Relaxed structures: amorphous SiO2/HfO2 with an oxide layer of 50% Al and 50% Te

Each slab has the added oxide between SiO2 below and HfO2 above. Learned potentials melted, quenched and relaxed it. DFT then relaxed only its middle, for up to 12 steps.

A slab (Al4Hf24O110Si24Te4), relaxed in r2SCAN:
166
Lattice="10.5 0 0 0 10.5 0 0 0 29" pbc="T T F"
O 3.506 0.895 5.005
O 6.03 0.002 5.133
O 8.492 1.073 5.233
O 0.724 1.404 5.156
O 3.828 8.836 5.444
Si 4.524 10.298 5.668
Si 2.151 1.126 5.888
Si 9.848 1.529 6.013
O 1.508 7.546 6.006
Si 7.138 0.727 6.078
O 4.62 3.964 6.117
O 7.426 4.479 6.062
O 1.972 4.996 6.214
O 9.909 5.659 6.296
O 9.697 3.078 6.419
Si 2.565 8.672 6.489
O 6.497 2.115 6.649
O 1.912 10.171 6.61
Si 6.124 3.7 6.72
Si 0.924 6.165 6.68
O 2.488 2.455 6.784
Si 3.104 3.962 6.785
Si 8.919 4.444 6.767
O 4.598 0.019 7.306
O 9.974 0.565 7.326
O 7.571 10.186 7.262
O 3.237 8.404 7.963
Si 8.942 10.105 8.144
O 3.309 4.565 8.25
O 0.801 6.593 8.249
O 6.092 4.233 8.264
O 8.658 4.427 8.386
O 9.435 8.549 8.378
Si 4.135 9.627 8.591
Si 0.052 7.696 9.173
Si 7.313 4.462 9.306
O 5.484 9.179 9.323
O 8.413 0.139 9.542
O 3.105 10.474 9.564
O 1.134 8.733 9.741
Si 3.525 4.668 9.847
O 7.074 5.875 10.095
O 3.942 6.224 10.053
Al 6.919 9.857 10.091
O 7.184 3.336 10.5
O 4.614 3.654 10.485
O 9.831 7.027 10.466
Si 2.215 9.573 10.561
O 2.275 4.411 10.921
O 6.222 0.561 11.106
O 7.689 8.624 11.06
O 3.287 8.593 11.283
Si 3.955 7.152 11.366
Si 5.876 3.497 11.485
Si 8.922 7.781 11.584
Si 6.717 6.216 11.655
O 1.402 10.351 11.725
O 5.488 7.279 11.863
O 6.123 4.862 12.337
Si 2.217 4.958 12.449
O 8.093 6.631 12.447
O 2.962 6.401 12.452
O 9.899 8.664 12.539
Si 6.103 0.899 12.617
O 5.564 2.419 12.666
O 0.625 5.049 12.897
Si 0.499 9.783 12.945
O 5.34 10.144 13.446
O 7.479 0.822 13.532
O 10.334 0.525 13.693
O 2.927 4.207 13.714
O 8.999 3.164 13.963
O 1.514 8.998 13.968
Al 8.963 1.417 14.178
Te 6.808 9.134 14.181
Te 0.073 4.068 14.478
O 5.74 7.56 14.632
Te 2.689 7.876 14.883
O 3.189 1.974 14.96
Si 3.219 3.566 15.201
O 9.751 5.511 15.293
O 3.511 9.285 15.744
O 4.598 4.03 15.936
O 6.665 9.824 15.887
O 8.874 0.983 15.966
Te 6.327 6.344 16.031
O 9.872 9.016 16.07
O 1.995 3.983 16.24
O 1.477 7.248 16.167
Hf 3.23 0.665 16.407
O 7.955 7.173 16.387
O 1.176 0.547 16.475
Si 10.162 0.018 16.583
O 5.347 1.465 16.684
Hf 10.001 7.088 16.651
Al 7.048 0.866 16.76
O 5.314 7.312 17.261
Hf 5.169 3.239 17.742
O 3.2 2.177 17.898
O 7.305 2.394 17.877
O 10.403 5.327 18.086
O 10.368 2.7 18.246
O 6.833 4.892 18.162
O 3.783 10.142 18.248
O 9.8 10.482 18.199
Hf 1.738 3.705 18.284
O 7.097 10.333 18.287
O 3.566 4.69 18.401
Hf 8.706 3.767 18.644
O 9.736 7.823 18.609
Hf 5.414 8.941 18.596
Al 8.594 9.21 18.888
O 7.263 8.039 19.226
O 1.885 7.342 19.505
O 5.194 2.213 19.598
Hf 3.363 0.971 19.743
Hf 0.025 1.163 19.803
Hf 3.409 6.095 19.821
Hf 6.711 6.182 19.801
Hf 0.193 6.455 19.79
O 4.891 7.466 19.81
Hf 6.93 1.208 19.864
O 1.749 2.302 19.856
O 8.633 2.397 20.113
O 1.589 4.903 20.201
O 8.622 5.218 20.169
O 5.304 10.235 20.293
O 8.682 10.242 20.344
O 1.616 10.372 20.265
O 5.194 5.002 20.375
O 3.418 0.937 21.93
O 6.921 0.939 21.932
O 10.422 0.94 21.926
O 3.409 6.189 21.922
O 6.913 6.188 21.918
O 10.424 6.188 21.922
O 3.421 3.661 22.123
O 6.925 3.663 22.12
O 10.423 3.662 22.125
O 3.416 8.913 22.123
O 6.918 8.912 22.115
O 10.417 8.914 22.118
Hf 1.671 4.779 22.411
Hf 5.171 4.778 22.404
Hf 8.674 4.777 22.407
Hf 1.667 10.03 22.411
Hf 5.168 10.03 22.414
Hf 8.669 10.03 22.41
Hf 3.422 2.193 23.514
Hf 6.923 2.195 23.514
Hf 10.423 2.191 23.514
Hf 3.414 7.44 23.508
Hf 6.916 7.442 23.503
Hf 10.417 7.444 23.507
O 1.669 0.899 23.886
O 5.171 0.9 23.887
O 8.676 0.899 23.884
O 1.673 3.342 23.941
O 5.175 3.342 23.933
O 8.672 3.343 23.941
O 5.164 6.149 23.873
O 1.667 6.15 23.884
O 8.667 6.152 23.874
O 1.663 8.592 23.937
O 5.169 8.59 23.936
O 8.664 8.592 23.934

A slab (Al4Hf24O110Si24Te4), relaxed in r2SCAN:
166
Lattice="10.5 0 0 0 10.5 0 0 0 29" pbc="T T F"
O 4.682 3.587 5.132
O 3.889 1.062 5.216
O 7.399 4.626 5.244
O 5.248 6.187 5.21
O 4.439 8.883 5.306
O 0.279 1.008 5.649
O 2.062 2.992 5.569
Si 5.783 4.693 5.627
O 9.86 3.636 5.82
Si 3.622 2.554 5.855
O 8.658 9.953 5.905
O 9.553 6.292 5.978
Si 5.192 7.603 6.004
Si 4.602 10.347 6.013
Si 0.587 2.57 6.141
Si 8.778 4.847 6.144
O 6.201 0.14 6.181
O 6.732 8.081 6.281
O 0.325 8.695 6.416
Si 10.162 10.208 6.446
Si 7.301 9.563 6.684
Si 10.303 7.266 7.07
O 5.727 4.439 7.22
O 4.367 7.405 7.375
O 3.867 2.398 7.475
O 4.069 10.345 7.559
O 8.222 4.952 7.691
O 1.017 6.368 7.686
O 0.714 2.523 7.756
O 10.142 0.188 8
O 9.318 7.638 8.314
O 7.586 9.566 8.286
Si 6.739 4.906 8.377
Si 4.22 1.172 8.501
Si 10.347 1.604 8.768
Si 4.479 6.776 8.848
O 5.934 6.11 8.998
O 8.936 2.3 9.149
O 5.669 1.243 9.216
O 3.182 5.85 9.161
Si 1.571 6.202 9.221
Si 8.449 8.598 9.31
O 6.78 3.797 9.535
O 3.141 1.245 9.676
O 1.502 7.665 9.925
O 4.748 8.017 9.897
O 0.634 1.343 10.124
O 0.752 5.071 10.066
Si 8.031 3.085 10.242
O 7.422 7.72 10.226
O 9.354 9.387 10.408
Si 6.086 0.93 10.762
Si 6.047 8.329 10.856
O 6.463 9.896 10.934
O 8.86 4.279 10.959
O 2.916 9.631 11.126
Si 3.24 0.679 11.186
O 7.283 1.951 11.189
Si 2.01 8.314 11.321
Si 10.413 4.604 11.424
O 4.738 1.082 11.689
Si 0.631 1.613 11.714
O 4.925 5.534 11.773
Te 4.027 3.882 11.937
O 0.25 3.12 12.017
Si 9.785 9.484 11.988
O 2.968 7.283 12.077
O 2.194 1.424 12.167
O 0.703 8.699 12.177
O 10.1 0.556 12.341
O 5.596 7.889 12.357
O 2.373 4.58 12.492
O 0.099 5.656 12.614
Si 4.417 6.816 12.73
O 8.71 8.957 13.037
O 4.741 3.312 13.529
Te 1.693 5.705 14.018
O 4.032 6.337 14.17
Te 8.28 2.661 14.476
O 7.918 6.562 14.819
Hf 8.401 8.447 14.936
O 9.891 1.96 15.01
O 7.103 1.333 15.059
O 2.578 4.346 15.112
Al 4.15 3.462 15.205
O 0.245 4.914 15.203
O 3.186 2.089 15.794
O 1.255 10.456 15.795
O 10.037 7.614 15.922
O 9.079 10.085 15.944
Te 3.158 0.196 16.014
O 8.152 3.794 16.013
O 5.503 3.748 16.186
Hf 9.042 5.688 16.157
O 6.79 9.031 16.216
O 2.688 8.41 16.381
Al 7.347 0.259 16.511
Al 10.135 0.939 16.536
Hf 1.321 4.031 16.841
Hf 0.751 8.78 17.059
O 0.747 2.159 17.223
O 5.857 0.983 17.424
O 8.395 1.38 17.531
O 2.572 5.461 17.511
Al 3.148 7.147 17.53
Hf 6.586 2.961 17.599
O 7.99 6.589 17.653
O 10.334 5.147 17.796
O 4.871 6.765 17.839
O 3.031 0.379 17.885
Hf 6.514 8.086 18.059
O 0.1 10.374 18.16
O 1.566 7.571 18.412
O 7.899 3.935 18.795
O 7.964 9.232 18.805
O 5.178 3.628 18.869
O 1.66 3.634 18.996
O 5.124 9.182 18.956
Hf 1.461 1.588 19.069
Hf 4.92 0.558 19.275
Hf 8.597 0.475 19.406
Hf 8.498 5.628 19.386
Hf 1.397 5.658 19.388
Hf 4.955 5.452 19.454
O 6.775 1.312 19.878
O 6.673 6.571 19.854
O 3.269 1.501 19.998
O 10.189 1.61 19.992
O 3.24 6.331 19.963
O 10.191 6.517 20.011
O 1.484 0.186 21.588
O 4.985 0.186 21.593
O 8.479 0.188 21.589
O 1.474 5.436 21.592
O 4.973 5.436 21.591
O 8.468 5.438 21.594
O 1.476 2.715 21.782
O 4.978 2.714 21.789
O 8.476 2.718 21.785
O 1.478 7.965 21.786
O 4.98 7.965 21.788
O 8.479 7.966 21.787
Hf 3.227 1.601 22.072
Hf 6.728 1.601 22.075
Hf 10.226 1.603 22.067
Hf 3.228 6.852 22.073
Hf 6.727 6.851 22.076
Hf 10.226 6.852 22.074
Hf 1.474 4.187 23.175
Hf 4.974 4.189 23.177
Hf 8.474 4.188 23.178
Hf 1.48 9.44 23.174
Hf 4.982 9.439 23.178
Hf 8.481 9.439 23.175
O 3.232 0.237 23.549
O 10.23 0.235 23.541
O 3.223 5.486 23.549
O 10.219 5.483 23.548
O 6.733 0.235 23.551
O 3.222 3.044 23.597
O 6.725 3.041 23.603
O 10.226 3.04 23.599
O 6.717 5.483 23.552
O 3.229 8.295 23.597
O 6.731 8.291 23.603
O 10.231 8.293 23.602

A slab (Al4Hf24O110Si24Te4), relaxed in r2SCAN:
166
Lattice="10.5 0 0 0 10.5 0 0 0 29" pbc="T T F"
O 6.337 0.711 5.122
O 6.951 3.549 5.052
O 4.456 2.57 5.423
O 8.089 6.135 5.378
O 9.718 8.455 5.435
Si 6.037 2.273 5.564
O 7.079 8.586 5.604
O 1.895 8.942 5.586
O 0.237 0.528 5.729
Si 7.242 4.876 6.024
Si 8.378 7.651 5.97
Si 0.393 9.435 6.028
Si 6.135 9.835 6.043
O 2.039 2.406 6.059
O 3.613 6.975 6.114
O 4.548 9.423 6.093
O 5.799 5.492 6.418
Si 3.227 8.515 6.441
Si 0.662 1.818 6.635
O 9.952 2.892 6.55
Si 3.451 2.865 6.678
O 3.433 4.455 6.96
Si 4.321 5.8 6.984
O 6.229 2.314 7.161
O 8.01 4.345 7.369
O 6.647 10.227 7.541
O 8.595 7.397 7.557
O 0.296 9.447 7.641
Si 8.977 3.139 7.833
O 2.76 8.645 8.015
O 3.767 2.085 8.096
Si 6.831 1.205 8.162
O 0.946 1.65 8.246
O 8.358 1.677 8.264
O 4.397 6.359 8.48
Si 1.286 8.733 8.703
O 0.512 7.299 8.879
Si 9.36 7.337 8.994
O 9.793 3.477 9.181
O 5.97 1.522 9.496
Si 4.603 2.433 9.477
Si 0.561 2.524 9.552
O 4.906 4.033 9.671
O 9.046 8.711 9.834
Si 4.435 5.595 9.921
O 1.657 3.61 9.973
O 8.869 6.108 9.96
O 1.446 9.585 10.029
O 2.993 5.616 10.631
O 0.341 1.457 10.744
O 3.785 1.887 10.756
O 5.311 6.509 10.954
Si 0.972 0.047 11.221
Si 1.768 4.72 11.153
O 0.528 5.745 11.341
Si 9.003 8.898 11.445
Si 9.432 5.958 11.51
O 7.628 9.68 11.749
O 10.27 9.777 12.008
O 5.046 0 12.146
O 2.298 0.267 12.111
Si 3.765 0.994 12.095
O 9.153 7.442 12.159
Si 4.786 7.092 12.403
O 3.326 7.798 12.445
O 8.884 4.765 12.466
O 1.935 3.975 12.552
Si 6.332 9.695 12.718
O 5.892 8.162 12.96
O 3.792 1.892 13.435
O 4.769 5.815 13.404
Te 1.693 7.779 13.805
Al 2.714 3.22 13.861
O 6.843 10.462 14.076
Te 8.208 4.277 14.306
O 7.753 6.064 14.47
O 1.979 9.56 14.631
O 1.597 2.138 14.815
Si 4.061 5.754 14.876
O 3.321 4.327 15.007
O 2.929 6.996 14.993
O 0.413 7.107 15.156
O 9.276 1.302 15.347
O 9.885 4.184 15.352
Te 2.657 0.651 15.49
Te 8.152 10.269 15.493
O 5.112 6.115 16.044
Al 6.825 6.184 16.015
O 7.325 4.483 16.396
O 6.982 0.632 16.606
Hf 10.46 2.461 16.579
Hf 0.199 5.815 16.652
O 7.423 7.652 16.684
O 1.29 0.705 16.808
O 1.234 4.148 17.122
O 8.833 2.574 17.947
O 9.216 5.64 17.961
O 1.117 6.588 18.255
O 3.172 2.277 18.424
Hf 7.412 4.177 18.416
O 8.471 9.586 18.378
O 6.161 2.527 18.482
O 3.099 9.402 18.451
O 5.928 9.494 18.502
O 0.723 2.29 18.558
O 6.354 5.95 18.563
Hf 7.245 7.912 18.606
O 0.705 9.374 18.625
Hf 7.171 0.684 18.669
Al 2.028 3.699 18.729
Hf 2.002 0.578 18.916
Al 1.93 8.019 19.009
O 3.507 4.445 19.487
Hf 10.13 6 19.828
O 3.478 7.452 19.815
Hf 4.66 2.472 19.88
O 8.811 7.579 19.91
Hf 4.545 9.373 19.939
Hf 9.808 2.52 19.972
O 8.733 4.258 20.025
Hf 4.817 5.913 19.967
Hf 9.792 9.476 19.954
O 8.671 0.865 20.081
O 0.866 4.223 20.183
O 3.494 0.657 20.288
O 5.965 0.739 20.361
O 5.922 4.155 20.431
O 5.972 7.741 20.409
O 0.685 0.68 20.472
O 0.813 7.698 20.467
O 4.834 2.454 22.059
O 10.086 2.454 22.052
O 4.835 5.953 22.059
O 10.086 5.954 22.053
O 4.836 9.453 22.058
O 10.086 9.453 22.054
O 2.113 2.449 22.254
O 7.361 2.449 22.254
O 2.113 5.949 22.252
O 7.362 5.95 22.253
O 2.114 9.449 22.25
O 7.364 9.448 22.254
Hf 1.001 0.699 22.538
Hf 6.25 0.698 22.543
Hf 1 4.199 22.537
Hf 6.249 4.199 22.543
Hf 1 7.699 22.536
Hf 6.249 7.699 22.543
Hf 3.586 2.447 23.643
Hf 8.838 2.448 23.638
Hf 3.585 5.948 23.643
Hf 8.837 5.949 23.639
Hf 3.585 9.447 23.642
Hf 8.838 9.447 23.64
O 4.881 0.701 24.015
O 10.133 0.702 24.01
O 4.881 4.2 24.017
O 10.133 4.2 24.009
O 4.881 7.702 24.017
O 10.133 7.701 24.011
O 2.441 0.698 24.065
O 7.693 0.698 24.066
O 2.44 4.199 24.065
O 7.693 4.199 24.065
O 2.44 7.698 24.064
O 7.692 7.698 24.067

A slab (Al4Hf24O110Si24Te4), relaxed in r2SCAN:
166
Lattice="10.5 0 0 0 10.5 0 0 0 29" pbc="T T F"
O 7.549 8.555 5.059
O 9.002 6.321 5.24
O 10.416 8.448 5.196
O 5.518 10.246 5.404
O 6.22 2.295 5.591
Si 8.935 7.883 5.6
O 3.552 1.296 5.701
O 8.865 1.651 5.784
O 2.268 9.375 5.812
O 0.997 1.225 5.929
O 2.024 6.709 5.853
O 0.493 4.634 5.999
Si 5.123 1.172 6.081
O 8.237 4.099 6.05
Si 1.264 8.144 6.1
Si 6.49 9.203 6.138
Si 2.34 0.419 6.335
Si 7.66 2.62 6.303
Si 9.44 5.14 6.269
Si 1.809 5.321 6.719
Si 10.136 1.412 6.754
O 3.163 4.462 7.022
O 5.609 8.139 6.994
O 8.773 8.165 7.209
O 7.305 10.165 7.186
O 9.89 0.076 7.632
O 0.75 8.021 7.649
O 5.156 1.197 7.719
O 9.471 5.821 7.746
O 10.246 2.674 7.783
O 2.434 0.303 7.945
O 7.465 2.416 7.907
Si 8.641 9.618 7.911
O 1.423 5.681 8.272
O 5.323 3.706 8.419
Si 4.047 4.688 8.414
O 4.529 6.225 8.425
Si 0.167 6.698 8.445
Si 5.025 7.752 8.47
Si 6.013 2.256 8.616
O 3.753 8.69 8.886
Si 3.039 10.049 9.258
Si 10.257 2.628 9.499
O 8.538 9.29 9.484
O 3.276 4.663 9.807
O 6.013 7.854 9.762
O 10.463 1.087 9.932
O 10.235 7.239 9.892
O 1.004 3.463 10.141
O 4.241 0.076 10.182
O 5.993 1.912 10.17
O 1.819 9.776 10.265
O 8.942 3.101 10.361
Si 9.299 8.384 10.596
O 3.317 2.289 10.665
Si 2.491 3.658 10.757
Si 0.648 0.096 10.987
Si 4.644 1.4 10.954
Te 5.016 7.451 11.441
O 10.14 9.439 11.503
O 8.323 7.611 11.588
O 6.257 6.011 11.874
Si 8.647 3.413 11.965
O 8.734 5.036 12.062
O 1.216 0.976 12.223
O 2.632 4.277 12.249
Si 7.791 6.302 12.349
O 4.939 1.3 12.497
O 5.642 8.755 12.497
O 7.253 2.958 12.628
O 9.881 2.777 12.849
Si 0.582 1.86 13.44
Al 5.807 2.421 13.446
Si 2.884 3.948 13.831
O 7.872 6.569 13.951
O 1.761 2.78 14.102
O 4.474 3.505 14.152
O 0.125 0.778 14.542
Te 1.957 9.555 14.536
O 2.684 5.216 14.763
O 7.321 9.261 14.765
O 2.899 8.037 14.973
O 6.114 1.789 15.074
O 3.141 0.295 15.24
O 5.347 7.041 15.224
Te 7.139 7.501 15.423
Al 6.955 0.286 15.612
O 8.434 1.082 16.018
Hf 3.469 6.491 16.094
O 0.832 9.4 16.09
Al 10.003 0.239 16.23
Te 9.653 3.126 16.281
Hf 5.357 3.327 16.318
O 6.67 4.804 16.569
Al 4.058 0.421 16.716
O 5.682 10.169 16.703
O 0.157 1.728 17.046
O 0.473 4.232 17.089
O 4.03 2.093 17.24
O 4.128 4.708 17.177
O 9.299 9.576 17.446
O 2.081 6.983 17.482
O 8.702 3.311 17.911
O 9.839 6.835 17.887
O 4.559 7.119 17.879
Hf 0.583 8.365 18.004
O 3.587 9.932 18.073
Hf 5.88 5.543 18.277
O 5.938 3.223 18.545
O 6.986 7.377 18.53
Hf 5.649 9.018 18.521
O 0.678 10.315 18.892
Hf 0.574 3.546 18.97
O 7.057 10.252 19.12
Hf 3.744 3.156 19.184
O 1.967 2.076 19.276
O 2.129 4.727 19.294
Hf 9.031 10.312 19.314
Hf 8.71 6.639 19.428
Hf 3.065 6.739 19.369
Hf 2.515 0.012 19.634
Hf 7.721 3.186 19.592
O 7.319 5.105 19.661
O 1.892 8.321 19.663
O 9.401 1.754 19.899
O 4.551 5.106 19.875
O 9.594 8.445 19.944
O 4.305 1.424 20.016
O 9.81 4.847 19.959
O 4.526 8.422 20.034
O 3.216 3.254 21.603
O 8.468 3.258 21.593
O 3.217 6.751 21.603
O 8.469 6.75 21.593
O 8.472 10.25 21.593
O 3.221 10.251 21.601
O 0.496 3.246 21.795
O 5.743 3.25 21.798
O 0.496 6.746 21.797
O 5.745 6.749 21.799
O 0.498 10.247 21.792
O 5.746 10.249 21.794
Hf 4.633 1.498 22.087
Hf 9.886 1.495 22.077
Hf 4.631 5 22.088
Hf 9.883 4.996 22.08
Hf 4.634 8.499 22.087
Hf 9.886 8.495 22.078
Hf 1.967 3.245 23.187
Hf 7.221 3.249 23.181
Hf 1.968 6.745 23.187
Hf 7.222 6.747 23.182
Hf 1.968 10.245 23.185
Hf 7.222 10.247 23.179
O 8.516 1.501 23.547
O 8.516 8.498 23.549
O 0.821 1.494 23.608
O 3.264 1.499 23.558
O 6.077 1.498 23.608
O 0.821 4.994 23.61
O 3.261 5 23.561
O 6.074 4.999 23.611
O 8.514 5.001 23.554
O 0.821 8.497 23.609
O 3.264 8.498 23.558
O 6.075 8.5 23.609

A slab (Al4Hf24O110Si24Te4), relaxed in r2SCAN:
166
Lattice="10.5 0 0 0 10.5 0 0 0 29" pbc="T T F"
O 5.884 4.93 5.118
O 6.747 2.186 5.204
O 7.482 9.965 5.27
O 4.007 6.961 5.402
O 6.456 7.503 5.416
O 4.28 2.982 5.567
O 2.08 8.963 5.61
O 2.395 1.121 5.686
O 1.597 6.34 5.739
Si 5.82 3.424 5.774
O 1.711 3.65 5.77
Si 5.43 6.338 5.845
Si 7.099 0.85 6.07
Si 2.645 7.499 6.092
O 8.898 7.745 6.128
Si 7.484 8.54 6.082
Si 2.865 2.581 6.207
O 9.919 5.189 6.189
Si 1.023 4.974 6.381
Si 1.762 10.338 6.441
O 0.201 0.15 6.77
O 5.765 0.5 6.97
Si 9.241 6.435 7.019
O 8.332 1.097 7.09
O 6.34 3.605 7.314
O 5.428 6.012 7.46
O 7.07 8.876 7.63
O 7.943 5.783 7.71
O 2.886 7.628 7.696
O 3.097 2.569 7.806
Si 9.657 0.679 7.9
O 2.472 10.2 7.884
O 1.308 4.886 7.983
Si 6.574 5.019 8.097
O 10.321 6.966 8.14
Si 6.027 9.979 8.22
Si 3.154 8.936 8.618
O 10.076 2.051 8.695
O 4.735 9.194 8.748
Si 0.55 5.827 9.065
O 9.502 10.014 9.053
O 6.651 0.305 9.408
Si 3.159 2.877 9.377
O 3.7 4.416 9.673
O 6.461 4.848 9.678
O 9.802 5.172 9.838
O 1.707 2.82 10.042
O 2.348 8.792 9.988
O 4.016 1.649 10.113
Si 0.237 2.213 10.229
O 1.689 6.119 10.175
O 7.293 2.532 10.578
Si 3.117 5.567 10.721
Si 9.716 10.044 10.692
Si 7.062 0.966 10.79
O 0.332 0.728 10.896
Si 6.813 4.012 11.011
O 3.88 7.013 11.085
O 8.336 0.173 11.322
O 10.061 3.196 11.348
Si 9.609 4.779 11.409
Si 2.977 8.404 11.418
O 10.007 8.687 11.485
Si 4.216 0.924 11.582
O 5.836 0.718 11.845
O 8.015 4.755 11.781
O 3.711 9.867 11.805
O 5.526 3.891 11.964
O 3.015 4.687 12.088
O 10.305 5.878 12.337
O 3.693 2.073 12.619
Al 0.23 7.554 12.646
O 1.945 7.995 12.561
Si 4.107 3.662 12.716
Te 6.427 9.085 13.433
O 7.961 9.999 13.917
O 4.27 4.174 14.232
O 10.35 7.782 14.436
O 5.11 9.902 14.458
O 7.034 7.804 14.844
O 5.463 1.851 15.248
O 0.388 4.506 15.233
Te 3.056 8.555 15.283
Hf 8.885 8.844 15.391
O 4.545 7.49 15.589
Te 4.909 3.512 15.891
Al 5.195 0.401 16.245
Te 9.822 3.199 16.226
Hf 0.168 6.233 16.165
O 2.083 7.179 16.2
Al 6.023 8.042 16.338
O 3.261 2.939 16.438
O 3.481 10.07 16.464
O 6.519 9.71 16.631
O 9.167 10.291 16.574
O 8.994 4.851 16.826
O 9.006 7.334 16.774
O 0.627 2.8 17.458
O 8.288 2.128 17.839
O 5.67 1.187 17.865
O 0.961 5.535 17.917
O 6.429 7.454 17.902
Hf 7.807 0.198 18.068
O 6.515 4.626 18.246
O 3.616 4.984 18.191
O 3.923 8.3 18.22
O 1.256 8.442 18.218
Hf 2.493 3.213 18.393
Hf 7.957 6.184 18.394
Hf 2.64 6.737 18.541
O 3.064 1.33 18.607
Hf 2.668 9.914 18.683
Al 7.592 3.326 18.863
O 9.11 9.811 19.228
O 8.817 4.416 19.396
O 9.442 6.851 19.521
Hf 5.407 8.283 19.705
Hf 4.977 1.318 19.771
Hf 5.116 4.891 19.755
Hf 0.122 5.051 19.816
Hf 10.478 8.603 19.779
O 4.069 3.174 19.861
O 6.59 10.109 19.861
O 1.365 3.503 20.038
O 4.128 6.643 20.033
O 4.116 9.962 20.06
O 6.58 2.878 20.186
O 1.451 6.646 20.216
O 6.72 6.554 20.172
O 1.416 10.005 20.225
O 0.221 8.363 21.85
O 5.472 8.365 21.848
O 0.222 1.377 21.85
O 5.474 1.375 21.852
O 0.219 4.865 21.86
O 5.47 4.864 21.854
O 2.747 1.368 22.041
O 7.997 1.371 22.048
O 2.743 8.361 22.038
O 7.994 8.369 22.045
O 2.743 4.864 22.054
O 7.995 4.868 22.057
Hf 1.627 3.115 22.34
Hf 6.879 3.119 22.342
Hf 1.627 6.612 22.339
Hf 6.879 6.617 22.337
Hf 1.631 10.115 22.327
Hf 6.882 10.119 22.335
Hf 4.213 1.364 23.431
Hf 9.466 1.369 23.435
Hf 4.214 4.862 23.437
Hf 9.463 4.867 23.443
Hf 4.212 8.362 23.427
Hf 9.463 8.368 23.432
O 0.255 3.114 23.814
O 5.503 3.116 23.811
O 0.253 6.619 23.811
O 5.503 6.616 23.803
O 0.255 10.119 23.794
O 5.503 10.116 23.799
O 3.063 3.11 23.866
O 8.315 3.117 23.871
O 3.064 6.617 23.863
O 8.313 6.623 23.865
O 3.064 10.112 23.852
O 8.316 10.118 23.863
